Relaxed point defects in InSc2Cu3O6 (P63/mcm)

Each is one defect in a periodic cell, named by the atoms that it adds and removes. Nearby atoms may have rearranged, and its site needn't be the most stable one. Unless it was free, the lattice is the bulk crystal's, which may come from another functional.

One interstitial In atom (Cu18In7O36Sc12, charge +2, atomic moments summing to 0.9 μB), loosely relaxed in r2SCAN:
73
Lattice="8.4422 4.8741 0 0 9.7482 0 0 0 11.4282" pbc="T T T"
In 2.819 4.873 0.014
Sc 0.011 6.492 0.001
O 1.874 3.187 1.014
O 4.746 4.872 1.046
O 7.494 6.519 1.04
O 1.874 6.561 1.015
O 4.681 8.087 1.047
O 1.913 9.748 1.036
O 7.528 9.746 1.014
O 4.682 11.407 1.045
O 7.493 12.977 1.043
Cu 1.836 3.179 2.828
Cu 1.839 6.565 2.829
In 3.829 9.742 2.757
Cu 7.508 9.748 2.83
Cu 4.791 4.875 2.861
Cu 7.478 6.489 2.86
Cu 5.002 7.54 2.862
Cu 1.385 9.759 2.856
Cu 5.012 11.941 2.861
Cu 7.47 13.021 2.862
O 1.852 3.197 4.644
O 1.85 6.55 4.645
O 7.521 9.748 4.65
O 4.74 4.871 4.675
O 7.472 6.513 4.678
O 4.682 8.053 4.664
O 1.861 9.747 4.672
O 4.687 11.444 4.666
O 7.47 12.984 4.678
In 2.796 4.874 5.673
Sc 8.438 8.13 5.69
Sc 8.439 11.367 5.69
Sc 2.793 1.653 5.751
Sc 5.629 3.264 5.776
In 8.422 4.874 5.778
Sc 5.63 6.485 5.768
Sc 2.787 8.096 5.752
In 5.646 9.75 5.756
O 0.952 1.679 6.738
O 3.752 3.229 6.735
O 0.887 4.875 6.718
O 3.753 6.521 6.733
O 0.949 8.07 6.74
O 6.595 8.082 6.736
O 3.705 9.748 6.698
O 6.596 11.414 6.74
O 6.514 4.876 6.778
Cu 3.677 9.741 8.526
Cu 0.972 1.708 8.554
Cu 3.754 3.249 8.555
Cu 0.896 4.872 8.55
Cu 6.497 4.873 8.589
Cu 3.762 6.51 8.553
Cu 0.959 8.042 8.556
Cu 6.617 8.048 8.553
Cu 6.626 11.448 8.557
O 0.955 1.664 10.375
O 3.789 3.231 10.381
O 0.905 4.875 10.39
O 6.527 4.873 10.399
O 3.787 6.518 10.381
O 0.952 8.08 10.378
O 6.608 8.061 10.377
O 3.725 9.747 10.365
O 6.608 11.432 10.38
Sc 2.807 1.652 11.317
Sc 2.804 8.098 11.316
In 5.667 9.747 11.315
Sc 0.01 3.253 11.425
Sc 5.644 3.259 11.388
Sc 5.646 6.488 11.391
In 0.002 9.748 11.38

O in place of one Cu atom (Cu17In6O37Sc12, charge -1), loosely relaxed in r2SCAN:
72
Lattice="8.4422 4.8741 0 0 9.7482 0 0 0 11.4282" pbc="T T T"
Sc 5.602 3.259 0.026
Sc 5.607 6.504 0.031
Sc 2.764 8.177 0.018
Sc 2.768 11.336 0.02
In 0.01 0.008 0.051
O 1.91 9.756 0.947
O 1.844 3.248 0.992
O 4.689 4.881 1.046
O 1.846 6.517 0.994
O 4.654 8.111 1.006
O 7.511 9.755 1
O 4.653 11.406 1.006
O 7.465 6.558 1.074
O 7.464 12.956 1.074
Cu 1.82 3.366 2.809
Cu 1.83 6.387 2.81
Cu 4.842 8.065 2.82
Cu 7.516 9.75 2.823
Cu 4.859 11.46 2.818
Cu 4.757 4.874 2.88
Cu 7.384 6.536 2.909
Cu 7.377 12.963 2.91
O 2.953 9.674 3.99
O 1.583 9.82 4.538
O 1.852 3.245 4.623
O 1.842 6.496 4.627
O 4.819 11.448 4.649
O 4.738 4.863 4.712
O 7.461 6.478 4.74
O 4.816 8.031 4.651
O 7.542 9.733 4.654
O 7.46 12.99 4.744
Sc 2.827 11.299 5.442
Sc 2.815 8.177 5.467
Sc 0.008 3.223 5.672
In 2.814 4.867 5.736
In 5.633 9.736 5.73
Sc 8.439 11.365 5.671
Sc 5.599 3.233 5.769
Sc 5.604 6.501 5.753
In 8.355 4.863 5.908
O 0.999 1.653 6.699
O 3.712 3.137 6.698
O 0.884 4.862 6.709
O 3.717 6.593 6.697
O 0.998 8.071 6.691
O 3.653 9.745 6.659
O 6.444 4.868 6.84
O 6.618 8.087 6.764
O 6.611 11.387 6.768
Cu 1.022 1.709 8.527
Cu 3.697 3.145 8.532
Cu 0.862 4.864 8.529
Cu 3.721 6.6 8.531
Cu 1.005 8.037 8.521
Cu 3.622 9.747 8.503
Cu 6.473 4.87 8.648
Cu 6.611 8.059 8.578
Cu 6.616 11.432 8.583
O 3.705 9.755 10.334
O 0.92 1.697 10.356
O 3.771 3.213 10.363
O 0.853 4.883 10.355
O 3.776 6.551 10.363
O 0.918 8.068 10.351
O 6.57 8.074 10.394
O 6.573 11.436 10.397
O 6.532 4.883 10.456
In 2.8 4.883 11.343
Sc 8.423 8.124 11.421
In 5.603 9.758 11.371
Sc 8.426 11.389 11.426

O in place of one Cu atom (Cu17In6O37Sc12, charge -3), loosely relaxed in r2SCAN:
72
Lattice="8.4422 4.8741 0 0 9.7482 0 0 0 11.4282" pbc="T T T"
Sc 2.78 11.332 0.007
Sc 5.613 3.268 0.07
Sc 8.429 8.136 0.126
Sc 2.785 8.171 0.714
O 1.879 3.26 1.04
O 4.722 4.911 1.015
O 1.732 6.354 0.992
O 7.447 6.52 1.036
O 4.882 8.109 0.998
O 7.493 9.795 1.017
O 1.83 9.913 1.039
O 4.672 11.417 1.032
O 7.477 12.951 1.027
Cu 4.754 4.919 2.842
Cu 1.631 6.182 2.83
O 2.861 8.021 2.762
Cu 5.101 8.123 2.833
Cu 7.388 12.899 2.849
Cu 1.831 3.443 2.868
Cu 7.34 6.594 2.867
Cu 7.474 9.793 2.866
Cu 4.792 11.455 2.852
O 1.876 3.289 4.694
O 4.707 4.948 4.67
O 1.718 6.389 4.678
O 7.445 6.53 4.696
O 4.854 8.137 4.677
Sc 2.768 8.192 4.701
O 7.476 9.816 4.711
O 1.825 9.936 4.669
O 4.652 11.432 4.669
O 7.479 12.978 4.668
Sc 5.603 3.296 5.614
Sc 8.422 8.158 5.585
Sc 2.78 11.352 5.742
In 0.031 0.026 5.75
In 2.793 4.927 5.821
Sc 5.585 6.548 5.819
In 5.591 9.783 5.824
Sc 8.438 11.432 5.823
O 3.794 3.256 6.743
O 6.52 4.875 6.74
O 0.915 1.77 6.763
O 0.824 4.858 6.765
O 3.773 6.545 6.784
O 0.894 8.113 6.79
O 6.635 8.112 6.763
O 3.718 9.842 6.789
O 6.536 11.491 6.753
Cu 0.914 1.827 8.577
Cu 3.828 3.212 8.56
Cu 0.781 4.777 8.565
Cu 6.522 4.815 8.56
Cu 3.695 6.672 8.618
Cu 1.047 8.115 8.623
Cu 6.717 8.055 8.563
Cu 3.641 9.691 8.615
Cu 6.536 11.556 8.561
O 0.925 1.752 10.389
O 3.797 3.219 10.38
O 0.832 4.824 10.367
O 6.541 4.851 10.382
O 6.656 8.089 10.365
O 6.551 11.458 10.368
O 3.737 6.589 10.457
O 0.991 8.099 10.463
O 3.686 9.723 10.456
In 2.799 4.879 11.321
Sc 0.002 6.517 11.33
Sc 5.614 6.523 11.326
In 5.621 9.764 11.324
In 0.026 0.02 11.418

O in place of one Cu atom (Cu17In6O37Sc12, charge -2, atomic moments summing to 1 μB), loosely relaxed in r2SCAN:
72
Lattice="8.4422 4.8741 0 0 9.7482 0 0 0 11.4282" pbc="T T T"
In 0.03 0.02 0
Sc 2.78 11.334 0.005
Sc 5.607 3.283 0.076
Sc 8.424 8.146 0.112
Sc 2.788 8.167 0.596
O 1.875 3.271 1.038
O 4.713 4.934 1.014
O 1.733 6.391 1.003
O 7.434 6.533 1.033
O 4.847 8.12 1.005
O 7.5 9.81 1.026
O 1.857 9.876 1.046
O 4.663 11.425 1.038
O 7.481 12.963 1.031
Cu 4.754 4.92 2.846
Cu 1.73 6.311 2.85
Cu 1.845 3.392 2.857
Cu 7.33 6.581 2.855
O 2.955 7.847 2.873
Cu 4.948 8.079 2.85
Cu 7.477 9.83 2.864
Cu 4.785 11.475 2.858
Cu 7.382 12.911 2.854
O 1.869 3.275 4.676
O 4.711 4.944 4.68
O 1.712 6.39 4.696
O 7.436 6.541 4.677
O 4.856 8.139 4.697
O 7.492 9.816 4.7
O 1.849 9.892 4.664
O 4.657 11.433 4.677
O 7.477 12.971 4.677
Sc 2.783 8.171 5.042
Sc 5.602 3.294 5.628
Sc 8.422 8.153 5.606
In 0.028 0.028 5.716
Sc 2.777 11.337 5.72
In 2.794 4.904 5.811
Sc 5.603 6.544 5.822
In 5.602 9.789 5.818
Sc 8.429 11.421 5.832
O 3.785 3.24 6.748
O 6.532 4.877 6.745
O 3.72 6.618 6.701
O 0.986 8.114 6.722
O 3.678 9.742 6.731
O 0.918 1.752 6.754
O 0.832 4.851 6.769
O 6.638 8.117 6.77
O 6.536 11.485 6.767
Cu 0.915 1.788 8.575
Cu 3.807 3.212 8.566
Cu 0.794 4.793 8.573
Cu 6.543 4.834 8.565
Cu 3.662 6.73 8.551
Cu 1.101 8.113 8.571
Cu 6.705 8.077 8.573
Cu 3.604 9.643 8.58
Cu 6.54 11.546 8.573
O 0.922 1.745 10.396
O 3.789 3.224 10.386
O 0.835 4.843 10.377
O 6.541 4.864 10.387
O 3.723 6.614 10.406
O 1.008 8.105 10.425
O 6.642 8.111 10.376
O 3.676 9.715 10.433
O 6.544 11.469 10.38
In 2.803 4.896 11.318
Sc 5.606 6.531 11.307
In 5.611 9.779 11.337
Sc 8.434 11.411 11.318

O in place of one Sc atom (Cu18In6O37Sc11, charge -1, atomic moments summing to 2 μB), loosely relaxed in r2SCAN:
72
Lattice="8.4422 4.8741 0 0 9.7482 0 0 0 11.4282" pbc="T T T"
Sc 5.648 3.297 0.002
Sc 5.686 6.629 0.087
O 4.742 4.918 1.032
O 1.912 9.764 1.01
O 4.7 11.448 1.003
O 7.545 13.063 0.983
O 2.159 3.246 1.119
O 1.872 6.605 1.05
O 4.579 8.175 1.085
O 7.393 10.092 1.129
O 7.405 5.994 1.239
O 7.291 7.458 1.408
Cu 4.757 4.871 2.835
Cu 1.905 6.604 2.845
Cu 1.898 9.717 2.817
Cu 4.672 11.408 2.818
Cu 7.548 13.048 2.803
Cu 2.068 3.238 2.881
Cu 4.573 8.137 2.889
Cu 7.444 9.903 2.884
Cu 7.381 5.96 3.022
O 7.511 12.968 4.64
O 1.857 3.206 4.69
O 4.746 4.879 4.667
O 1.887 6.517 4.666
O 4.689 8.054 4.709
O 1.909 9.718 4.66
O 7.544 9.703 4.69
O 4.683 11.377 4.655
O 7.48 6.469 4.758
Sc 0.011 6.468 5.645
Sc 0.01 3.228 5.709
In 2.831 4.856 5.71
Sc 2.831 8.108 5.687
In 5.634 9.733 5.722
Sc 2.825 11.355 5.668
Sc 5.635 12.976 5.658
Sc 5.625 6.475 5.778
In 0.018 9.709 5.789
O 0.989 1.653 6.709
O 3.8 3.187 6.707
O 0.902 4.865 6.705
O 0.977 8.031 6.705
O 6.601 8.074 6.733
O 3.707 9.74 6.731
O 6.608 11.415 6.699
O 6.512 4.815 6.752
O 3.764 6.515 6.765
Cu 1.063 1.668 8.524
Cu 3.826 3.208 8.538
Cu 0.969 5.006 8.527
Cu 1.032 7.943 8.523
Cu 6.41 8.052 8.544
Cu 6.637 11.508 8.53
Cu 6.438 4.87 8.57
Cu 3.818 6.543 8.607
Cu 3.701 9.754 8.566
O 1.092 1.559 10.291
O 3.835 3.254 10.341
O 1.024 5.094 10.293
O 1.01 8.064 10.321
O 6.315 8.1 10.306
O 6.612 11.5 10.332
O 6.525 4.955 10.367
O 3.813 6.547 10.424
O 3.739 9.784 10.372
In 0.083 9.755 11.191
Sc 2.775 1.706 11.418
In 2.78 4.882 11.415
Sc 0.026 6.444 11.41
Sc 2.839 8.157 11.4
In 5.686 9.773 11.401

O in place of one Sc atom (Cu18In6O37Sc11, charge -3), loosely relaxed in r2SCAN:
72
Lattice="8.4422 4.8741 0 0 9.7482 0 0 0 11.4282" pbc="T T T"
Sc 2.803 1.656 0.006
Sc 5.648 3.275 0.018
Sc 2.845 8.128 0.011
O 7.72 6.813 0.658
O 4.631 4.837 0.989
O 4.731 11.408 1.006
O 7.553 12.997 0.973
O 2.12 3.183 1.117
O 1.869 6.569 1.068
O 4.682 8.077 1.082
O 1.931 9.733 1.079
O 7.451 10.007 1.116
O 6.888 5.835 1.479
Cu 4.666 4.876 2.81
Cu 4.708 11.456 2.814
Cu 7.545 12.97 2.8
Cu 2.049 3.247 2.886
Cu 1.89 6.612 2.868
Cu 4.646 8.083 2.886
Cu 1.956 9.711 2.883
Cu 7.493 9.927 2.885
Cu 7.161 6.256 3.155
O 4.675 11.427 4.649
O 7.52 13.008 4.646
O 1.86 3.258 4.703
O 4.735 4.942 4.663
O 1.888 6.587 4.695
O 4.667 8.106 4.719
O 1.933 9.755 4.71
O 7.563 9.768 4.702
O 7.513 6.575 4.859
Sc 5.639 3.284 5.621
Sc 2.829 1.658 5.686
In 2.835 4.909 5.697
Sc 0.011 6.532 5.668
In 5.63 9.797 5.695
Sc 0.027 3.303 5.759
Sc 5.629 6.542 5.797
Sc 2.833 8.16 5.752
In 0.023 9.753 5.766
O 1.002 1.693 6.701
O 3.812 3.238 6.694
O 0.923 4.935 6.71
O 6.508 4.858 6.715
O 0.966 8.094 6.745
O 6.589 8.17 6.709
O 6.595 11.473 6.692
O 3.766 6.555 6.767
O 3.728 9.8 6.758
Cu 1.166 1.529 8.49
Cu 3.845 3.18 8.53
Cu 6.461 4.815 8.534
Cu 0.98 5.014 8.53
Cu 6.361 8.174 8.497
Cu 6.598 11.538 8.53
Cu 3.75 6.579 8.606
Cu 1.032 8.05 8.576
Cu 3.745 9.758 8.614
O 1.224 1.405 10.237
O 6.239 8.12 10.243
O 3.832 3.193 10.334
O 6.529 4.867 10.34
O 1.002 5.072 10.3
O 6.608 11.47 10.335
O 3.759 6.522 10.417
O 1.014 8.095 10.382
O 3.763 9.733 10.436
In 0.056 0.058 11.319
In 2.739 4.822 11.405
Sc 0.024 6.442 11.409
Sc 5.682 6.544 11.378
In 5.72 9.735 11.421

O in place of one Sc atom (Cu18In6O37Sc11, charge -2, atomic moments summing to 1 μB), loosely relaxed in r2SCAN:
72
Lattice="8.4422 4.8741 0 0 9.7482 0 0 0 11.4282" pbc="T T T"
Sc 5.689 6.631 0.086
O 4.742 4.915 1.03
O 1.871 6.607 1.049
O 1.915 9.762 1.009
O 4.699 11.449 1
O 7.541 13.059 0.981
O 2.161 3.245 1.121
O 4.576 8.173 1.084
O 7.392 10.097 1.129
O 7.402 5.991 1.244
O 7.287 7.46 1.398
Cu 4.758 4.865 2.836
Cu 1.907 6.608 2.845
Cu 1.896 9.712 2.817
Cu 4.673 11.41 2.816
Cu 7.545 13.05 2.803
Cu 2.057 3.244 2.885
Cu 4.577 8.136 2.89
Cu 7.44 9.903 2.885
Cu 7.385 5.962 3.029
O 7.512 12.965 4.642
O 1.855 3.207 4.694
O 4.747 4.881 4.669
O 1.888 6.516 4.667
O 4.691 8.051 4.712
O 1.911 9.718 4.66
O 7.547 9.703 4.691
O 4.684 11.377 4.654
O 7.481 6.471 4.764
Sc 0.012 3.229 5.718
In 2.831 4.856 5.715
Sc 0.013 6.467 5.655
Sc 2.832 8.107 5.692
In 5.636 9.733 5.721
Sc 2.824 11.354 5.665
Sc 5.635 12.977 5.657
Sc 5.625 6.476 5.79
In 0.019 9.708 5.788
O 0.99 1.648 6.71
O 3.799 3.186 6.703
O 6.512 4.812 6.746
O 0.902 4.864 6.702
O 0.978 8.033 6.701
O 6.604 8.078 6.731
O 3.711 9.743 6.72
O 6.608 11.414 6.694
O 3.762 6.514 6.761
Cu 1.048 1.643 8.528
Cu 3.828 3.207 8.537
Cu 0.962 4.989 8.527
Cu 1.032 7.954 8.522
Cu 6.422 8.06 8.544
Cu 6.632 11.507 8.527
Cu 6.438 4.877 8.566
Cu 3.811 6.537 8.607
Cu 3.721 9.758 8.558
O 1.084 1.563 10.298
O 3.833 3.253 10.343
O 1.022 5.094 10.297
O 1.008 8.07 10.325
O 6.322 8.101 10.309
O 6.612 11.504 10.332
O 6.524 4.957 10.367
O 3.815 6.549 10.429
O 3.741 9.789 10.371
In 0.08 9.757 11.195
Sc 2.772 1.707 11.417
Sc 5.647 3.297 11.425
In 2.778 4.881 11.412
Sc 0.027 6.442 11.402
Sc 2.84 8.158 11.389
In 5.688 9.774 11.397

O in place of one In atom (Cu18In5O37Sc12, charge -1, atomic moments summing to 2 μB), loosely relaxed in r2SCAN:
72
Lattice="8.4422 4.8741 0 0 9.7482 0 0 0 11.4282" pbc="T T T"
In 5.609 9.707 0.004
Sc 8.428 11.438 0.03
Sc 5.697 13.012 0.027
Sc 8.424 8.024 0.065
Sc 2.739 11.298 0.066
O 4.657 8.044 1.005
O 7.528 9.709 1.039
O 4.652 11.37 1.036
O 1.866 3.224 1.09
O 4.702 4.851 1.096
O 1.857 6.489 1.096
O 7.372 12.761 1.129
O 7.248 6.776 1.197
O 2.252 9.656 1.193
Cu 4.682 8.032 2.818
Cu 7.533 9.694 2.841
Cu 4.655 11.376 2.838
Cu 1.882 3.26 2.889
Cu 4.701 4.878 2.903
Cu 1.866 6.486 2.901
Cu 7.209 6.76 2.936
Cu 2.187 9.644 2.931
Cu 7.383 12.79 2.896
O 1.861 3.23 4.704
O 4.705 4.857 4.731
O 1.847 6.5 4.727
O 7.429 6.516 4.72
O 4.653 8.051 4.668
O 1.915 9.699 4.718
O 7.527 9.733 4.67
O 4.665 11.391 4.667
O 7.457 12.92 4.713
Sc 2.802 8.095 5.742
Sc 8.422 8.119 5.678
In 5.61 9.724 5.698
Sc 8.422 11.344 5.735
Sc 2.816 11.356 5.674
Sc 5.608 12.971 5.732
In 8.414 14.578 5.677
In 2.799 4.853 5.774
Sc 5.604 6.476 5.762
O 0.931 1.619 6.602
O 6.516 4.84 6.736
O 0.934 8.061 6.735
O 6.576 8.085 6.736
O 3.705 9.739 6.73
O 6.561 11.371 6.747
O 3.761 3.175 6.777
O 0.863 4.849 6.779
O 3.755 6.52 6.786
Cu 1.116 1.93 8.342
Cu 3.804 3.195 8.619
Cu 6.353 4.789 8.553
Cu 0.861 4.908 8.621
Cu 3.762 6.518 8.615
Cu 0.986 7.881 8.553
Cu 6.6 8.075 8.556
Cu 3.697 9.751 8.552
Cu 6.57 11.366 8.575
O 1.307 2.254 10.069
O 6.294 4.827 10.318
O 1.047 7.86 10.318
O 3.689 9.738 10.35
O 3.797 3.188 10.429
O 0.871 4.882 10.43
O 3.764 6.508 10.415
O 6.601 8.06 10.351
O 6.562 11.353 10.377
O 0.694 1.209 10.931
In 2.806 4.847 11.414
Sc 5.68 6.414 11.403
Sc 2.729 8.118 11.413

O in place of one In atom (Cu18In5O37Sc12, charge -3), loosely relaxed in r2SCAN:
72
Lattice="8.4422 4.8741 0 0 9.7482 0 0 0 11.4282" pbc="T T T"
In 5.635 9.723 0.022
O 7.731 6.095 0.508
O 1.875 6.49 1.043
O 4.636 8.064 0.991
O 7.568 9.762 0.992
O 4.675 11.386 1.003
O 1.845 3.191 1.083
O 4.747 4.866 1.086
O 2.146 9.72 1.094
O 7.387 12.745 1.097
O 7.131 7.157 1.371
Cu 1.888 6.488 2.845
Cu 4.633 8.041 2.805
Cu 7.584 9.764 2.806
Cu 4.682 11.387 2.806
Cu 1.839 3.196 2.887
Cu 4.739 4.877 2.889
Cu 2.06 9.705 2.866
Cu 7.448 12.808 2.87
Cu 7.348 6.819 3.095
O 4.688 11.387 4.641
O 1.872 3.204 4.713
O 4.744 4.863 4.714
O 1.889 6.486 4.674
O 4.696 8.026 4.654
O 1.938 9.713 4.688
O 7.593 9.705 4.654
O 7.514 12.93 4.692
O 7.513 6.495 4.836
In 5.652 9.716 5.632
In 2.838 4.844 5.736
Sc 0.029 6.463 5.685
Sc 2.84 8.088 5.676
In 0.038 9.694 5.733
Sc 2.846 11.346 5.689
Sc 5.645 12.963 5.688
Sc 0.033 3.237 5.778
Sc 5.638 6.467 5.787
O 1.009 1.617 6.694
O 3.802 3.174 6.746
O 6.549 4.811 6.701
O 0.997 8.039 6.706
O 6.586 8.105 6.729
O 3.751 9.715 6.681
O 6.604 11.36 6.682
O 0.924 4.87 6.756
O 3.773 6.517 6.756
Cu 1.152 1.802 8.487
Cu 6.314 4.774 8.495
Cu 1.048 7.937 8.531
Cu 6.555 8.124 8.548
Cu 3.761 9.723 8.514
Cu 6.58 11.351 8.514
Cu 3.784 3.187 8.596
Cu 0.938 4.862 8.591
Cu 3.771 6.509 8.592
O 1.198 1.916 10.236
O 6.178 4.789 10.242
O 1.07 7.886 10.304
O 6.575 8.098 10.347
O 3.745 9.726 10.324
O 6.58 11.362 10.325
O 3.784 3.187 10.418
O 0.911 4.848 10.397
O 3.784 6.506 10.399
Sc 0.025 3.141 11.358
In 2.831 4.839 11.413
Sc 5.706 6.418 11.366
Sc 0.003 6.569 11.404
Sc 2.743 8.152 11.403
Sc 2.761 11.302 11.419
Sc 5.709 13.004 11.423

O in place of one In atom (Cu18In5O37Sc12, charge -2, atomic moments summing to 1 μB), loosely relaxed in r2SCAN:
72
Lattice="8.4422 4.8741 0 0 9.7482 0 0 0 11.4282" pbc="T T T"
In 5.606 9.703 0.008
Sc 8.431 11.438 0.031
Sc 5.698 13.013 0.032
Sc 8.417 8.014 0.063
Sc 2.731 11.285 0.067
O 4.66 8.047 1.005
O 7.526 9.707 1.037
O 4.651 11.368 1.033
O 1.864 3.22 1.088
O 4.699 4.851 1.099
O 1.859 6.484 1.1
O 7.373 12.759 1.129
O 7.24 6.774 1.192
O 2.253 9.649 1.188
Cu 4.683 8.031 2.82
Cu 7.526 9.696 2.84
Cu 4.662 11.371 2.836
Cu 1.881 3.257 2.887
Cu 4.696 4.883 2.907
Cu 1.875 6.487 2.906
Cu 7.212 6.734 2.936
Cu 2.141 9.653 2.93
Cu 7.4 12.817 2.899
O 1.864 3.234 4.703
O 4.703 4.856 4.737
O 1.849 6.496 4.733
O 7.432 6.512 4.722
O 4.654 8.052 4.672
O 1.908 9.7 4.722
O 7.529 9.739 4.671
O 4.672 11.391 4.667
O 7.459 12.922 4.718
Sc 2.803 8.097 5.736
Sc 8.422 8.12 5.669
In 5.611 9.723 5.694
Sc 8.424 11.345 5.739
Sc 2.819 11.354 5.662
Sc 5.609 12.97 5.735
In 8.414 14.58 5.68
In 2.8 4.851 5.785
Sc 5.604 6.479 5.758
O 0.935 1.624 6.597
O 6.517 4.843 6.735
O 0.935 8.065 6.732
O 6.581 8.085 6.727
O 3.706 9.739 6.719
O 6.561 11.369 6.747
O 3.763 3.17 6.776
O 0.862 4.848 6.779
O 3.756 6.523 6.786
Cu 1.125 1.936 8.337
Cu 6.602 8.073 8.549
Cu 3.688 9.75 8.544
Cu 3.822 3.187 8.622
Cu 6.372 4.799 8.555
Cu 0.85 4.913 8.625
Cu 3.761 6.516 8.619
Cu 0.978 7.902 8.552
Cu 6.566 11.36 8.577
O 1.312 2.265 10.064
O 6.298 4.826 10.324
O 1.048 7.856 10.321
O 6.598 8.058 10.347
O 3.687 9.735 10.344
O 3.8 3.186 10.435
O 0.868 4.881 10.436
O 3.763 6.505 10.421
O 6.561 11.351 10.382
O 0.696 1.215 10.924
In 2.803 4.843 11.409
Sc 5.678 6.416 11.407
Sc 2.727 8.12 11.42

Cu in place of one O atom (Cu19In6O35Sc12, charge +1), loosely relaxed in r2SCAN:
72
Lattice="8.4422 4.8741 0 0 9.7482 0 0 0 11.4282" pbc="T T T"
In 2.845 4.873 0.064
In 0.214 9.743 0.392
O 1.913 3.163 0.972
O 4.78 4.867 1.029
O 1.899 6.568 0.988
O 4.641 8.105 0.981
O 7.567 9.743 0.994
O 4.59 11.333 0.984
O 7.483 6.633 1.083
O 7.456 12.847 1.084
Cu 3.078 9.935 1.88
Cu 1.846 3.09 2.807
Cu 4.786 4.856 2.847
Cu 1.831 6.66 2.815
Cu 4.607 8.099 2.813
Cu 7.546 9.758 2.818
Cu 4.704 11.481 2.815
Cu 7.53 6.539 2.902
Cu 1.083 9.622 2.874
Cu 7.466 12.936 2.9
O 1.799 3.195 4.63
O 1.794 6.555 4.638
O 4.629 8.083 4.638
O 7.523 9.753 4.646
O 4.654 11.435 4.637
O 4.727 4.872 4.663
O 7.453 6.508 4.717
O 1.796 9.735 4.657
O 7.449 12.988 4.718
Sc 2.759 1.611 5.643
In 2.773 4.875 5.627
Sc 5.584 6.498 5.725
Sc 2.754 8.133 5.668
Sc 8.408 8.125 5.711
In 5.591 9.752 5.663
Sc 8.409 11.374 5.726
Sc 5.584 3.259 5.75
In 8.396 4.878 5.837
O 3.701 3.213 6.698
O 0.882 4.873 6.714
O 3.71 6.532 6.706
O 6.542 8.1 6.713
O 3.664 9.754 6.692
O 6.544 11.399 6.73
O 0.949 1.683 6.785
O 6.463 4.883 6.822
O 0.938 8.071 6.798
Cu 3.76 3.291 8.514
Cu 0.944 4.871 8.539
Cu 3.751 6.469 8.528
Cu 6.588 8.055 8.529
Cu 3.622 9.742 8.521
Cu 6.589 11.427 8.547
Cu 0.964 1.592 8.613
Cu 0.964 8.166 8.628
Cu 6.62 4.872 8.654
O 3.875 3.314 10.329
O 3.854 6.448 10.348
O 0.952 1.594 10.439
O 0.959 4.873 10.371
O 6.613 8.072 10.355
O 3.683 9.74 10.355
O 6.6 11.404 10.369
O 6.691 4.866 10.491
O 0.973 8.146 10.458
Sc 2.864 1.76 11.107
Sc 2.882 7.997 11.195
Sc 0.025 3.254 11.395
Sc 0.027 6.489 11.395
Sc 5.728 6.464 11.413
In 5.659 9.732 11.37
Sc 5.723 13.034 11.39

Cu in place of one O atom (Cu19In6O35Sc12, charge +3), loosely relaxed in r2SCAN:
72
Lattice="8.4422 4.8741 0 0 9.7482 0 0 0 11.4282" pbc="T T T"
In 2.82 4.868 0.092
O 1.882 3.15 1.012
O 4.767 4.85 1.006
O 7.507 6.512 1.021
O 1.858 6.587 1.005
O 4.641 8.069 0.99
O 7.569 9.736 1.001
O 4.686 11.448 0.968
O 7.472 12.928 1
Cu 1.885 2.99 2.826
Cu 4.776 4.782 2.818
Cu 7.591 6.389 2.829
Cu 1.748 6.724 2.819
Cu 4.597 8.113 2.81
Cu 7.532 9.755 2.822
Cu 4.832 11.626 2.783
Cu 7.39 12.896 2.82
Cu 0.943 9.36 2.915
Cu 3.177 10.116 3.275
O 1.807 3.124 4.647
O 4.685 4.844 4.62
O 7.468 6.479 4.641
O 1.779 6.573 4.64
O 4.594 8.093 4.633
O 1.864 9.719 4.633
O 7.503 9.73 4.642
O 4.573 11.354 4.6
O 7.439 12.94 4.641
In 2.745 4.853 5.593
Sc 5.568 3.23 5.677
Sc 5.579 6.475 5.661
Sc 8.388 8.107 5.688
In 5.589 9.719 5.706
Sc 8.389 11.342 5.722
Sc 2.746 1.632 5.849
In 8.366 4.852 5.777
Sc 2.762 8.082 5.774
O 3.729 3.228 6.705
O 0.871 4.847 6.704
O 6.432 4.847 6.709
O 3.724 6.48 6.688
O 6.535 8.043 6.704
O 6.512 11.397 6.709
O 0.892 1.633 6.778
O 0.9 8.086 6.778
O 3.666 9.729 6.77
Cu 3.764 3.296 8.521
Cu 0.969 4.836 8.532
Cu 6.464 4.873 8.528
Cu 3.762 6.426 8.512
Cu 6.565 8.045 8.531
Cu 6.531 11.403 8.534
Cu 0.959 1.558 8.607
Cu 0.957 8.184 8.609
Cu 3.606 9.735 8.608
O 3.795 3.286 10.338
O 3.812 6.445 10.341
O 0.953 4.852 10.378
O 6.53 4.889 10.351
O 6.598 8.071 10.371
O 0.985 8.163 10.448
O 6.596 11.381 10.357
O 0.996 1.56 10.451
O 3.631 9.742 10.459
Sc 2.902 1.765 11.247
Sc 2.897 7.966 11.231
Sc 5.66 13.006 11.321
Sc 0.011 3.25 11.389
In 8.379 4.857 11.396
Sc 0.005 6.462 11.361
Sc 5.658 6.484 11.408
In 5.633 9.736 11.416
